Relaxed structures: amorphous SiO2/HfO2 with an oxide layer of 75% Pm and 25% Ga

Each slab has the added oxide between SiO2 below and HfO2 above. Learned potentials melted, quenched and relaxed it. DFT then relaxed only its middle, for up to 12 steps.

A slab (Ga2Hf24O108Pm6Si24), relaxed in r2SCAN:
164
Lattice="10.5 0 0 0 10.5 0 0 0 29" pbc="T T F"
O 4.413 2.258 5.138
O 3.94 5.146 5.188
O 2.058 3.404 5.327
O 4.41 7.723 5.442
O 5.436 10.142 5.529
O 2.868 0.084 5.599
O 1.858 6.798 5.597
O 9.622 7.086 5.646
Si 3.628 3.621 5.672
O 0.536 1.276 5.835
O 7.02 7.79 5.804
Si 4.308 0.776 5.887
Si 3.434 6.524 5.924
O 0.703 9.109 6.016
Si 5.616 8.594 6.093
O 10.113 3.799 6.168
Si 0.883 2.815 6.256
O 7.891 5.193 6.277
Si 0.564 7.515 6.274
Si 1.424 10.497 6.335
Si 8.194 6.815 6.397
Si 8.693 3.921 6.941
O 8.135 2.381 6.989
O 3.928 3.719 7.261
O 4.317 1.161 7.478
O 3.536 6.479 7.534
O 5.439 8.671 7.71
O 1.507 2.741 7.772
O 0.491 7.145 7.87
O 1.609 0.13 7.957
O 6.822 0.281 8.006
O 8.406 7.182 7.978
Si 4.563 2.6 8.215
Si 7.302 1.797 8.273
O 6.127 2.892 8.313
O 8.848 4.271 8.502
Si 1.221 1.483 8.759
Si 9.74 7.282 8.917
Si 6.03 9.64 8.86
O 10.141 1.474 9.021
Si 3.913 6.513 9.099
O 5.466 6.08 9.436
O 4.051 2.774 9.71
O 7.812 1.789 9.813
O 3.669 7.943 9.844
O 6.951 8.72 9.804
O 4.833 10.234 9.787
O 2.949 5.489 9.891
O 9.798 8.623 9.887
O 9.669 6.057 10.027
Si 8.904 4.62 10.06
O 1.923 1.519 10.198
Si 9.315 1.787 10.369
O 7.377 4.585 10.583
Si 6.089 5.511 10.847
Si 4.122 9.154 10.806
Si 3.103 2.35 10.922
O 9.662 3.345 10.855
O 9.547 0.503 11.331
Si 6.79 8.318 11.367
Si 9.559 9.327 11.36
Si 3.187 5.133 11.469
O 4.823 4.883 11.64
O 2.475 3.651 11.663
O 6.793 6.733 11.697
O 2.913 9.689 11.701
O 5.331 8.801 11.855
O 3.989 1.546 12.028
O 8.101 8.948 12.035
O 2.532 6.097 12.493
O 0.098 9.09 12.533
Si 3.045 0.4 12.822
O 1.644 1.138 12.979
O 9.926 5.839 13.1
Pm 0.307 3.865 13.454
O 9.264 2.094 13.644
O 6.755 4.283 13.642
Pm 1.145 7.298 13.785
Hf 10.39 0.426 13.899
Pm 5.644 2.546 14.143
O 3.89 10.463 14.097
Pm 7.928 5.904 14.29
O 1.26 9.541 14.872
O 3.914 3.441 15.23
O 3.2 7.414 15.191
O 0.514 1.934 15.25
O 1.543 4.745 15.328
O 9.244 10.064 15.304
O 9.358 4.476 15.396
O 7.201 1.748 15.505
Hf 3.165 9.298 15.672
O 0.013 7.204 15.758
Hf 9.019 2.518 15.882
Hf 2.164 2.782 16.142
O 6.37 6.126 16.186
Pm 3.894 5.485 16.428
Ga 0.057 9.003 16.37
O 2.762 0.91 16.597
Hf 0.227 5.471 16.896
O 4.77 9.509 16.876
Pm 7.408 10.396 17.041
O 0.496 3.361 17.36
O 1.846 8.969 17.387
O 9.029 1.419 17.559
O 8.132 3.812 17.668
O 9.044 6.402 17.744
O 5.607 1.377 17.809
O 2.998 3.571 17.821
O 1.942 6.161 17.785
O 9.393 9.192 17.808
Hf 7.17 5.531 17.871
Hf 3.907 0.399 18.111
O 5.474 4.569 18.368
O 6.903 8.943 18.807
Hf 2.177 7.817 19.019
Hf 9.185 2.763 19.09
Hf 8.888 7.873 19.147
Hf 5.547 2.797 19.177
Hf 1.596 3.425 19.287
O 3.721 9.4 19.409
O 10.477 4.454 19.459
Ga 5.296 8.345 19.455
O 0.445 1.808 19.64
O 3.978 6.922 19.555
O 3.8 1.821 19.664
O 7.35 2.018 19.716
O 7.285 6.582 19.651
O 0.316 7.367 19.672
O 2.058 2.923 21.304
O 5.559 2.921 21.301
O 9.06 2.921 21.302
O 2.058 8.174 21.311
O 5.557 8.172 21.306
O 9.063 8.171 21.309
O 2.061 0.396 21.501
O 5.561 0.395 21.498
O 9.064 0.394 21.501
O 2.06 5.648 21.504
O 5.559 5.647 21.502
O 9.062 5.646 21.502
Hf 0.312 1.51 21.788
Hf 3.811 1.51 21.787
Hf 7.313 1.509 21.786
Hf 0.311 6.762 21.795
Hf 3.81 6.762 21.794
Hf 7.311 6.759 21.793
Hf 2.059 4.174 22.89
Hf 5.56 4.172 22.887
Hf 9.061 4.172 22.888
Hf 2.061 9.426 22.894
Hf 5.561 9.425 22.89
Hf 9.063 9.424 22.892
O 0.313 0.071 23.317
O 3.81 0.072 23.314
O 7.312 0.072 23.313
O 0.308 2.878 23.26
O 3.812 2.879 23.257
O 7.31 2.88 23.255
O 0.31 5.319 23.317
O 3.809 5.32 23.317
O 7.31 5.32 23.315
O 0.309 8.129 23.27
O 3.816 8.131 23.266
O 7.308 8.131 23.261

A slab (Ga2Hf24O108Pm6Si24), relaxed in r2SCAN:
164
Lattice="10.5 0 0 0 10.5 0 0 0 29" pbc="T T F"
O 0.461 9.756 5.059
O 0.655 1.933 5.164
O 9.621 7.134 5.254
O 3.019 0.403 5.492
O 9.746 4.379 5.558
Si 1.363 0.512 5.668
O 8.379 9.39 5.742
Si 9.87 8.713 5.753
Si 10.28 2.947 6.149
Si 9.252 5.818 6.202
O 5.738 10.232 6.171
Si 4.124 10.233 6.549
O 7.651 5.815 6.607
O 3.642 8.702 6.61
O 8.962 2.128 6.687
O 4.944 6.432 6.685
Si 7.14 9.61 6.799
O 2.16 6.698 7.148
O 0.056 8.493 7.205
O 1.25 0.537 7.285
Si 3.674 7.267 7.321
Si 6.43 6.566 7.4
O 0.745 3.134 7.465
O 6.796 8.162 7.463
O 10.139 5.967 7.558
Si 0.728 7.141 7.801
O 7.773 0.113 7.913
O 4.055 0.388 8.043
Si 8.644 1.46 8.139
Si 0.999 1.764 8.321
O 7.654 2.523 8.908
O 6.143 5.999 8.921
O 3.961 7.389 8.916
O 10.037 1.365 8.994
O 4.894 2.487 9.105
Si 3.734 1.374 9.248
O 2.254 2.006 9.261
O 0.843 7.429 9.344
Si 6.326 2.48 9.831
Si 6.593 5.495 10.414
Si 4.617 7.708 10.432
O 5.669 9.002 10.423
O 3.833 0.599 10.646
O 6.572 1.13 10.718
O 6.282 3.834 10.73
Si 0.392 7.735 10.841
O 8.085 5.526 10.869
O 9.343 8.108 11.117
O 5.383 6.396 11.15
O 1.204 9.056 11.298
Si 6.215 10.185 11.415
O 0.165 3.835 11.571
O 0.949 6.449 11.635
O 3.545 8.117 11.561
Pm 8.569 3.525 12.154
O 7.519 9.69 12.208
Si 3.77 0.83 12.252
Si 0.722 5.059 12.412
Si 2.349 8.803 12.432
Si 8.679 8.572 12.533
O 3.459 2.363 12.565
O 5.207 0.12 12.661
O 2.634 10.397 12.898
O 2.216 4.726 13.089
O 7.835 7.338 13.177
O 9.889 5.44 13.408
O 7.295 4.878 13.603
O 9.073 1.828 13.695
Si 2.673 3.26 13.743
O 1.815 8.172 13.745
O 9.669 9.08 13.662
Pm 5.018 5.574 13.996
Si 8.389 6.002 13.966
O 1.301 2.58 14.167
O 4.836 7.715 14.351
Pm 0.576 0.306 14.473
O 3.889 3.487 14.794
O 6.8 2.489 14.942
Pm 6.192 9.433 14.95
Si 8.317 1.989 15.14
Pm 0.362 7.404 15.363
O 8.62 6.397 15.481
O 5.1 0.585 15.83
O 8.401 0.5 15.872
Ga 0.581 3.037 16.029
O 9.17 3.099 16.007
O 2.33 6.748 16.021
Hf 5.231 2.542 16.239
O 0.793 4.801 16.155
O 4.916 5.673 16.174
Ga 4.036 7.39 16.178
O 0.76 9.461 16.241
O 1.409 1.451 16.384
O 5.17 8.699 16.782
O 6.208 3.812 17.559
Pm 8.712 5.198 17.564
O 4.012 1.854 17.728
O 10.455 6.867 17.718
O 6.625 1.42 17.817
Hf 1.714 5.659 17.798
Hf 1.143 0.008 17.916
Hf 8.399 0.364 18.016
O 10.105 1.505 18.026
Hf 5.03 10.417 18.026
O 6.774 6.41 18.102
O 3.495 6.909 18.098
O 3.09 9.843 18.065
O 3.117 4.288 18.268
Hf 5.014 5.374 18.317
O 7.089 9.402 18.307
O 9.796 9.483 18.442
O 0.341 4.304 18.663
Hf 6.657 2.722 19.445
O 8.354 3.803 19.36
Hf 3.432 2.659 19.466
Hf 6.676 7.82 19.494
Hf 10.376 7.863 19.498
Hf 10.13 2.742 19.555
Hf 3.195 8.258 19.566
O 4.997 9.132 19.659
O 1.404 9.229 19.695
O 1.578 1.714 19.806
O 5.075 3.928 19.837
O 8.373 1.297 19.929
O 1.563 6.641 19.874
O 8.563 6.992 19.949
O 5.008 1.324 19.965
O 5.05 6.614 20.026
O 3.267 2.577 21.622
O 6.769 2.578 21.623
O 10.27 2.575 21.625
O 3.271 7.827 21.62
O 6.773 7.828 21.619
O 10.273 7.828 21.619
O 3.269 0.05 21.815
O 10.27 0.049 21.819
O 6.772 0.052 21.817
O 3.271 5.3 21.818
O 6.768 5.3 21.817
O 10.267 5.3 21.819
Hf 1.519 1.164 22.107
Hf 5.021 1.164 22.104
Hf 8.521 1.165 22.108
Hf 1.519 6.414 22.103
Hf 5.02 6.415 22.104
Hf 8.517 6.414 22.105
Hf 3.269 3.827 23.207
Hf 6.767 3.828 23.207
Hf 10.268 3.828 23.209
Hf 3.269 9.078 23.205
Hf 6.771 9.078 23.205
Hf 10.27 9.075 23.206
O 1.52 2.532 23.579
O 5.019 2.531 23.577
O 8.521 2.533 23.58
O 1.519 4.973 23.63
O 5.019 4.974 23.632
O 8.516 4.973 23.633
O 1.519 7.782 23.574
O 5.022 7.783 23.575
O 8.52 7.783 23.576
O 1.52 10.223 23.632
O 5.019 10.224 23.629
O 8.519 10.224 23.634

A slab (Ga2Hf24O108Pm6Si24), relaxed in r2SCAN:
164
Lattice="10.5 0 0 0 10.5 0 0 0 29" pbc="T T F"
O 3.448 8.718 5.048
O 0.634 7.739 5.202
O 6.03 9.548 5.177
O 8.596 8.468 5.536
O 4.009 0.845 5.644
O 7.993 0.663 5.809
Si 2.166 7.961 5.773
Si 4.506 9.771 5.759
O 9.42 3.087 5.927
O 9.349 5.873 6.019
O 2.666 6.396 6
Si 7.485 9.611 5.95
O 3.148 3.468 6.111
Si 9.773 7.464 6.092
O 10.472 0.589 6.193
Si 9.185 1.55 6.487
Si 3.411 1.947 6.706
Si 9.834 4.478 6.732
Si 2.521 4.906 6.707
O 0.948 4.583 6.881
O 1.863 9.152 6.888
Si 1.078 0.036 7.249
O 2.069 1.305 7.365
O 4.611 9.432 7.356
O 7.209 9.273 7.513
O 10.144 7.732 7.668
O 4.399 2.02 8.004
O 8.902 1.745 8.087
O 3.348 5.159 8.065
O 9.188 4.302 8.221
Si 5.838 8.989 8.311
O 0.243 10.16 8.589
O 5.655 7.423 8.699
O 6.618 3.079 8.831
Si 8.275 3.048 8.857
Si 10.459 8.6 8.999
Si 5.13 2.523 9.352
O 5.688 10.118 9.4
Si 3.554 5.141 9.679
O 1.17 7.885 9.841
O 9.139 8.467 9.93
O 4.15 3.674 10.03
O 2.027 5.356 10.237
Si 5.885 7.173 10.344
O 8.549 2.898 10.443
O 4.639 6.106 10.48
O 5.103 1.531 10.649
O 7.431 6.602 10.787
Si 1.298 6.664 10.932
Si 5.778 10.348 10.993
Si 8.839 7.43 11.123
O 7.309 0.353 11.247
O 5.787 8.537 11.2
O 10.138 6.331 11.267
O 9.764 0.999 11.52
Si 8.251 1.624 11.52
O 2.271 6.967 12.144
O 4.797 10.428 12.361
O 8.786 8.219 12.517
Pm 3.496 1.871 12.741
O 1.584 0.732 12.847
O 7.816 2.487 12.785
Si 0.028 1.07 12.936
Pm 8.949 4.354 12.904
O 10.382 2.619 13.514
Ga 3.484 6.713 13.474
O 4.809 5.488 13.656
O 0.659 8.513 13.752
Si 9.62 8.873 13.778
O 9.605 0.052 13.902
Si 4.935 9.777 13.888
O 4.023 8.426 14.03
O 5.273 2.908 14.061
O 6.419 9.744 14.371
Si 5.699 4.444 14.499
O 7.277 4.909 14.457
O 3.972 0.403 14.65
O 10.178 5.521 14.583
O 2.677 2.694 14.855
O 2.383 6.465 14.907
O 8.841 8.37 15.091
Pm 2.078 9.096 15.3
Si 0.98 5.98 15.502
Pm 0.484 2.604 15.711
Hf 4.335 2.216 15.808
O 5.329 4.188 16.125
Pm 8.434 6.371 16.109
O 1.314 0.553 16.226
Pm 7.667 10.069 16.165
O 0.532 7.309 16.372
O 1.15 4.657 16.452
O 5.748 0.996 16.673
O 6.948 7.961 16.87
O 9.364 1.177 17.157
O 9.318 3.685 17.413
O 3.914 2.704 17.883
O 1.979 9.202 17.89
Hf 0.671 0.402 18.081
Hf 5.433 4.225 18.216
O 4.402 6.073 18.152
O 9.606 6.208 18.187
O 9.79 9.281 18.153
O 4.808 9.379 18.243
O 1.103 2.469 18.302
Hf 0.494 4.435 18.437
O 1.729 6.039 18.382
Hf 5.79 7.577 18.411
Ga 5.688 0.819 18.498
O 6.965 5.575 18.474
Hf 0.666 7.705 18.462
O 6.708 2.692 18.646
O 7.397 0.151 18.729
Hf 8.657 2.284 18.674
O 2.095 0.581 19.631
Hf 3.314 9.429 19.597
Hf 2.908 2.455 19.672
O 7.362 7.867 19.676
Hf 3.142 6.01 19.795
Hf 8.435 6.074 19.784
Hf 8.613 9.496 19.767
O 9.701 0.808 19.932
O 2.023 4.224 19.931
O 4.574 0.871 19.994
O 9.513 4.238 19.993
O 2.135 7.828 19.984
O 4.548 4.227 20.052
O 4.6 7.683 20.16
O 9.84 7.704 20.156
O 1.047 2.508 21.723
O 6.297 2.498 21.724
O 1.049 5.996 21.718
O 6.298 6 21.721
O 1.049 9.499 21.722
O 6.3 9.494 21.723
O 3.772 2.497 21.916
O 9.02 2.502 21.914
O 3.774 5.997 21.914
O 9.023 6 21.911
O 3.773 9.496 21.914
O 9.025 9.503 21.916
Hf 4.888 0.747 22.207
Hf 10.137 0.753 22.206
Hf 4.888 4.249 22.206
Hf 10.14 4.251 22.204
Hf 4.892 7.747 22.207
Hf 10.14 7.749 22.202
Hf 2.303 2.499 23.305
Hf 7.554 2.499 23.307
Hf 2.304 5.997 23.302
Hf 7.557 5.998 23.304
Hf 2.305 9.496 23.304
Hf 7.555 9.497 23.305
O 3.451 0.746 23.729
O 6.26 0.748 23.677
O 1.011 0.754 23.676
O 8.701 0.75 23.732
O 3.454 4.247 23.73
O 8.704 4.249 23.73
O 1.012 4.255 23.68
O 6.263 4.252 23.677
O 1.013 7.748 23.674
O 3.453 7.747 23.73
O 6.264 7.749 23.68
O 8.705 7.748 23.726

A slab (Ga2Hf24O108Pm6Si24), relaxed in r2SCAN:
164
Lattice="10.5 0 0 0 10.5 0 0 0 29" pbc="T T F"
O 0.962 0.732 5.229
O 6.463 9.793 5.176
O 8.982 10.395 5.237
O 8.366 7.775 5.414
O 3.79 0.089 5.457
O 9.45 2.54 5.478
O 7.145 3.904 5.557
Si 9.97 1.032 5.837
O 9.337 5.275 5.787
Si 7.912 9.303 5.755
O 4.889 5.607 5.86
O 4.597 8.189 5.904
Si 5.062 9.721 6.014
Si 2.286 0.317 6.093
O 4.737 3.018 6.1
Si 8.681 3.822 6.125
Si 5.747 4.28 6.291
Si 9.066 6.73 6.468
Si 4.341 6.861 6.765
O 0.046 7.358 6.799
O 1.889 9.407 6.805
O 2.49 1.681 6.967
O 2.732 6.909 7.11
Si 3.699 2.698 7.29
Si 1.471 7.931 7.362
O 7.829 9.237 7.389
O 9.979 0.842 7.453
O 5.452 10.163 7.553
O 8.748 3.639 7.744
O 8.011 6.479 7.728
O 3.157 4.156 7.83
O 6.177 4.528 7.842
O 5.326 6.929 8.074
Si 6.609 5.971 8.449
Si 6.807 9.943 8.443
O 4.516 2.015 8.508
O 0.675 4.201 8.469
Si 9.375 0.716 8.934
O 7.746 0.775 8.933
O 1.147 8.048 8.925
Si 9.753 3.66 8.985
Si 2.188 4.344 9.165
O 9.93 9.848 9.617
O 9.873 2.14 9.661
O 6.503 9.251 9.819
O 9.112 7.344 9.873
Si 10.399 8.316 9.899
Si 3.826 1.824 9.976
O 6.962 5.874 10.014
O 3.145 0.351 10.092
O 2.594 3.01 10.085
O 2.197 5.711 10.098
O 9.272 4.627 10.187
Si 8.482 6.024 10.576
O 3.048 8.224 10.994
O 4.969 1.969 11.102
Si 2.061 6.956 11.267
O 0.55 7.776 11.31
Si 2.941 9.835 11.399
Pm 7.009 0.052 11.617
O 9.162 0.44 11.953
O 1.49 10.226 11.968
Pm 0.1 2.118 12.17
O 8.52 6.077 12.181
O 4.179 10.136 12.415
O 2.098 6.336 12.729
Ga 4.67 1.347 12.857
O 8.647 3.016 13.114
O 7.696 8.97 13.054
Ga 8.149 4.679 13.21
Pm 10.153 9.406 13.2
O 6.347 1.252 13.534
O 3.554 2.428 13.716
O 0.762 3.581 13.841
O 5.985 6.992 13.763
O 0.392 0.841 14.051
Si 6.99 8.209 14.295
O 6.885 4.614 14.515
O 4.274 4.92 14.531
Pm 1.694 5.359 14.667
Si 5.705 5.752 14.78
O 8.301 7.351 14.892
Si 3.976 3.324 14.999
Pm 7.406 2.249 15.242
Hf 0.945 2.133 15.353
O 6.359 9.171 15.403
O 2.559 3.419 15.765
O 10.127 9.089 15.756
O 5.207 2.778 15.858
O 10.487 6.374 15.921
Si 9.445 7.63 15.983
O 9.727 2.662 16.069
O 5.667 6.385 16.23
O 1.119 0.992 17.157
Pm 5.247 9.663 17.31
O 6.654 1.219 17.428
O 8.903 7.645 17.54
O 3.939 0.994 17.718
O 6.389 4.309 17.837
O 1.106 4.379 17.75
O 3.958 7.747 17.82
O 9.231 0.852 17.946
O 3.871 4.364 17.859
O 1.02 7.892 17.907
Hf 0.075 9.794 17.858
O 9.121 4.44 17.955
Hf 5.213 2.637 18.07
Hf 10.299 2.707 18.125
Hf 5.082 5.97 18.1
Hf 0.035 6.051 18.169
O 6.77 9.49 18.988
Hf 7.739 0.849 19.247
Hf 2.724 0.886 19.314
Hf 2.507 4.322 19.34
Hf 7.724 4.379 19.341
O 6.686 6.338 19.295
Hf 2.6 7.938 19.305
O 1.445 9.836 19.302
O 1.404 2.512 19.42
Hf 7.962 7.912 19.387
O 6.622 2.545 19.6
O 1.464 6.095 19.588
O 9.286 9.51 19.695
O 3.949 2.639 19.788
O 9.12 2.646 19.783
O 3.928 6.095 19.828
O 9.23 6.208 19.797
O 3.896 9.639 19.792
O 2.784 0.878 21.449
O 8.037 0.884 21.435
O 8.037 4.38 21.435
O 2.787 7.866 21.448
O 8.039 7.877 21.432
O 2.785 4.367 21.456
O 0.062 0.88 21.645
O 5.307 0.88 21.633
O 0.062 4.378 21.648
O 5.309 4.378 21.638
O 0.065 7.88 21.64
O 5.311 7.876 21.629
Hf 4.19 2.628 21.935
Hf 9.446 2.63 21.927
Hf 4.192 6.126 21.934
Hf 9.448 6.13 21.923
Hf 4.194 9.626 21.926
Hf 9.449 9.63 21.924
Hf 1.53 0.876 23.036
Hf 6.778 0.88 23.018
Hf 1.528 4.375 23.04
Hf 6.781 4.38 23.02
Hf 1.529 7.875 23.034
Hf 6.78 7.879 23.015
O 2.821 2.62 23.413
O 8.068 2.633 23.392
O 2.82 6.124 23.408
O 8.069 6.133 23.387
O 2.821 9.621 23.397
O 5.629 9.63 23.448
O 8.068 9.63 23.385
O 0.377 2.627 23.464
O 5.629 2.629 23.454
O 0.377 6.13 23.46
O 5.63 6.133 23.454
O 0.378 9.627 23.461

A slab (Ga2Hf24O108Pm6Si24), relaxed in r2SCAN:
164
Lattice="10.5 0 0 0 10.5 0 0 0 29" pbc="T T F"
O 3.967 4.629 5.03
O 3.258 1.998 5.265
O 1.226 3.705 5.321
O 4.621 7.228 5.362
Si 2.859 3.557 5.625
O 6.643 5.344 5.692
Si 5.016 5.669 5.777
O 6.356 9.007 6.027
O 9.648 1.973 6.093
O 9.304 4.615 6.073
O 8.404 7.239 6.13
O 3.869 9.921 6.081
Si 10.417 3.417 6.303
Si 4.815 8.59 6.296
O 8.76 9.915 6.254
Si 3.644 0.997 6.511
Si 8.084 5.656 6.457
Si 7.81 8.662 6.659
Si 8.967 0.831 7.042
O 5.014 1.647 7.1
O 2.965 3.715 7.236
O 4.716 5.544 7.354
O 7.546 1.38 7.6
O 2.458 1.23 7.654
O 0.539 3.223 7.822
O 4.599 8.04 7.826
O 2.336 6.853 8.01
O 8.011 5.58 8.086
Si 6.07 1.26 8.247
Si 2.073 2.758 8.188
O 9.85 0.458 8.336
Si 3.93 6.607 8.252
O 7.625 8.585 8.292
O 5.637 10.237 8.616
O 10.43 6.488 8.81
Si 8.729 6.814 8.92
O 0.984 8.976 8.902
Si 1.241 7.396 9.063
O 5.931 2.473 9.297
Si 0.18 10.242 9.471
O 2.515 3.061 9.704
O 3.969 6.196 9.822
Si 5.674 9.335 10.016
O 1.09 0.819 10.347
O 5.99 7.734 10.326
O 6.311 5.007 10.369
O 8.306 6.702 10.461
Si 6.067 3.427 10.576
O 1.702 7.18 10.604
O 4.209 9.604 10.61
O 9.792 9.875 10.815
O 6.843 10.074 10.926
Si 6.755 6.457 11.018
Si 3.04 6.426 11.141
Si 3.038 3.315 11.201
O 7.369 2.842 11.345
O 4.655 3.207 11.379
O 2.661 4.897 11.63
Si 0.148 0.506 11.681
O 9.692 1.731 12.175
O 2.301 2.587 12.427
O 3.522 7.185 12.447
Pm 3.323 9.449 12.536
Si 7.06 9.946 12.508
Si 8.168 2.187 12.556
O 6.629 6.347 12.624
O 1.03 10.408 12.88
O 8.273 8.951 12.975
O 7.397 0.904 13.155
O 5.663 9.473 13.182
O 8.216 3.341 13.691
Pm 2.089 4.294 13.96
Si 8.576 8.617 14.546
O 3.74 0.109 14.625
O 10.421 4.567 14.584
O 9.004 7.028 14.753
Pm 6.476 6.247 14.888
Pm 1.02 0.58 15.024
Si 9.219 3.478 14.984
Ga 5.335 9.526 15.045
O 1.666 6.469 15.263
O 9.534 9.647 15.313
O 9.864 2.069 15.438
O 2.262 2.614 15.366
O 4.567 7.801 15.358
O 7.128 8.589 15.364
Ga 10.368 6.192 15.643
O 5.058 4.599 15.938
Pm 4.224 1.891 16.055
O 8.343 4.377 16.065
Hf 2.88 7.639 16.306
O 1.81 9.332 16.366
O 5.645 0.03 16.564
O 10.413 5.777 17.487
Pm 8.572 9.596 17.475
O 3.084 6.079 17.711
O 6.917 5.791 17.814
O 3.345 0.711 17.904
Hf 5.183 4.669 17.932
O 6.69 3.245 17.987
O 3.358 3.446 18.017
O 10.365 0.544 18.131
O 10.442 3.387 18.086
Hf 8.544 4.448 18.085
O 0.008 8.421 18.051
O 6.648 8.403 18.06
O 3.494 8.588 18.127
Hf 1.613 4.612 18.307
Hf 1.557 9.829 18.383
Hf 5.259 9.887 18.417
O 7.228 0.423 18.716
Hf 0.007 1.981 19.537
Hf 3.355 1.988 19.55
O 5.041 6.009 19.527
Hf 6.878 7.116 19.509
Hf 6.7 2.048 19.627
O 8.696 5.859 19.567
Hf 3.369 7.179 19.599
Hf 10.284 7.187 19.555
O 1.537 5.978 19.738
O 5.018 0.803 19.846
O 1.682 0.808 19.852
O 8.599 2.984 19.887
O 1.627 3.329 19.983
O 5.049 3.321 20.015
O 8.603 8.404 20
O 1.647 8.539 20.025
O 5.102 8.491 20.084
O 3.354 2.102 21.693
O 6.851 2.103 21.691
O 10.35 2.101 21.688
O 3.354 7.352 21.691
O 6.847 7.352 21.693
O 10.352 7.351 21.689
O 3.355 4.628 21.884
O 6.849 4.629 21.885
O 10.354 4.626 21.884
O 3.355 9.878 21.884
O 6.85 9.88 21.883
O 10.352 9.878 21.884
Hf 1.604 3.513 22.171
Hf 5.102 3.511 22.175
Hf 8.601 3.513 22.173
Hf 1.603 8.764 22.17
Hf 5.103 8.761 22.174
Hf 8.601 8.764 22.173
Hf 3.355 0.847 23.276
Hf 6.853 0.849 23.275
Hf 10.353 0.851 23.273
Hf 3.354 6.098 23.275
Hf 6.851 6.097 23.277
Hf 10.354 6.098 23.272
O 1.599 2.144 23.645
O 8.604 2.143 23.648
O 1.6 7.392 23.642
O 5.102 7.391 23.649
O 8.604 7.389 23.643
O 5.106 2.142 23.651
O 5.101 4.948 23.706
O 8.602 4.948 23.699
O 1.605 4.95 23.699
O 1.605 10.203 23.697
O 5.103 10.199 23.702
O 8.601 10.2 23.699

A slab (Ga2Hf24O108Pm6Si24), relaxed in r2SCAN:
164
Lattice="10.5 0 0 0 10.5 0 0 0 30" pbc="T T F"
O 2.502 4.258 5.431
O 5.231 5.897 5.653
O 10.445 3.09 5.849
Si 3.899 4.96 6.08
O 7.493 2.953 6.275
O 7.966 6.501 6.31
Si 1.437 3.488 6.444
O 4.702 3.563 6.408
Si 9.06 3.06 6.79
Si 6.396 6.218 6.797
O 0.376 6.528 6.822
O 2.119 2.193 7.108
O 3.147 6.063 7.053
Si 6.14 3.351 7.157
Si 9.309 6.097 7.192
O 9.16 4.525 7.434
O 6.425 4.864 7.734
Si 1.668 5.991 7.743
O 5.918 7.503 7.653
O 9.197 1.808 7.823
O 1.319 4.409 7.804
O 5.834 2.175 8.227
O 5.696 10.062 8.391
O 3.481 0.656 8.473
O 9.209 6.753 8.641
Si 2.323 1.757 8.66
Si 6.169 8.598 8.812
Si 5.029 0.92 8.891
O 7.749 8.847 9.004
O 0.892 1.212 9.182
O 1.892 6.64 9.223
Si 9.854 1.72 9.305
Si 8.756 7.816 9.713
O 2.998 2.667 9.891
O 9.689 3.192 9.979
O 5.563 8.197 10.248
O 10.213 8.152 10.377
O 9.37 0.708 10.51
O 5.121 1.136 10.472
Si 0.769 6.83 10.462
O 10.235 5.571 10.671
O 7.905 7.145 10.917
O 7.571 4.305 11.025
Si 9.216 4.325 11.033
Si 4.052 2.192 11.093
O 5.569 5.912 11.353
Si 6.29 7.353 11.437
O 4.947 3.427 11.612
O 1.564 7.098 11.796
O 1.132 10.288 11.761
Si 10.213 0.574 11.934
Si 6.158 4.501 11.883
O 3.289 1.325 12.234
O 0.309 2.018 12.43
O 9.491 4.165 12.631
Si 2.434 0.026 12.713
O 6.625 7.949 12.848
O 3.12 9.057 12.792
Pm 8.969 8.01 13.052
O 9.298 10.373 13.056
Si 2.235 7.684 13.172
Si 10.417 3.136 13.515
O 6.373 4.599 13.477
O 3.12 6.508 13.758
O 0.946 8.301 14.051
O 1.108 3.987 14.209
O 2.049 0.432 14.28
O 9.339 6.435 14.518
O 9.377 2.58 14.614
Pm 8.191 4.603 14.997
Pm 4.575 5.405 14.981
O 7.982 8.717 15.029
O 5.111 7.848 15.084
Pm 8.662 0.489 15.325
O 4.292 2.517 15.412
Ga 1.499 9.552 15.504
O 6.646 1.248 15.56
Ga 2.829 1.53 15.683
Si 6.682 7.983 15.652
Si 1.275 4.04 15.893
O 6.849 6.377 15.981
O 1.402 2.461 16.203
O 2.267 7.994 16.198
Si 5.666 2.269 16.301
O 6.291 3.79 16.268
O 2.624 4.871 16.323
Pm 10.405 7.253 16.363
O 10.401 9.831 16.401
O 10.415 4.789 16.452
O 3.044 10.421 16.64
Hf 4.133 8.444 16.717
O 6.266 8.986 16.889
O 5.346 1.605 17.798
O 4.376 6.778 17.818
O 8.337 1.052 18.089
O 8.754 6.527 18.084
Pm 6.617 5.221 18.161
O 1.148 6.412 18.295
O 8.444 3.825 18.356
O 4.603 4.09 18.407
O 1.184 1.104 18.469
O 1.299 3.878 18.515
O 1.212 9.066 18.539
O 8.354 9.115 18.462
Hf 2.92 5.169 18.573
O 4.575 9.384 18.558
Hf 6.653 10.348 18.562
Hf 10.063 5.039 18.744
Hf 10.015 10.386 18.714
Hf 2.76 10.391 18.801
Hf 4.883 2.675 19.833
O 6.474 6.741 19.833
Hf 8.244 2.472 19.858
Hf 8.332 7.699 19.887
Hf 4.763 7.812 19.945
O 6.517 1.323 20.008
O 3.21 1.427 19.957
Hf 1.285 2.506 19.957
Hf 1.23 7.662 19.981
O 3.07 6.606 20.052
O 9.922 1.314 20.16
O 6.55 3.856 20.315
O 10.011 6.508 20.271
O 6.503 9.183 20.304
O 10.041 3.814 20.398
O 2.999 3.908 20.371
O 2.944 9.124 20.428
O 10.011 9.091 20.382
O 1.266 2.721 22.03
O 4.764 2.721 22.031
O 8.266 2.723 22.03
O 1.267 7.971 22.032
O 4.765 7.971 22.033
O 8.269 7.972 22.032
O 1.272 5.248 22.227
O 4.771 5.247 22.227
O 8.271 5.25 22.224
O 1.27 10.497 22.226
O 4.769 10.497 22.227
O 8.27 10.498 22.224
Hf 3.02 4.133 22.516
Hf 6.521 4.134 22.514
Hf 10.02 4.135 22.514
Hf 3.019 9.383 22.518
Hf 6.52 9.385 22.516
Hf 10.019 9.384 22.517
Hf 1.27 1.47 23.614
Hf 4.771 1.47 23.615
Hf 8.271 1.47 23.613
Hf 1.272 6.719 23.617
Hf 4.772 6.718 23.617
Hf 8.272 6.719 23.616
O 3.021 0.321 24.041
O 6.522 0.323 24.04
O 10.02 0.322 24.04
O 3.017 2.763 23.989
O 6.517 2.764 23.985
O 10.017 2.764 23.986
O 3.023 5.571 24.042
O 6.523 5.572 24.04
O 10.021 5.572 24.04
O 3.017 8.012 23.992
O 6.518 8.014 23.988
O 10.02 8.014 23.99
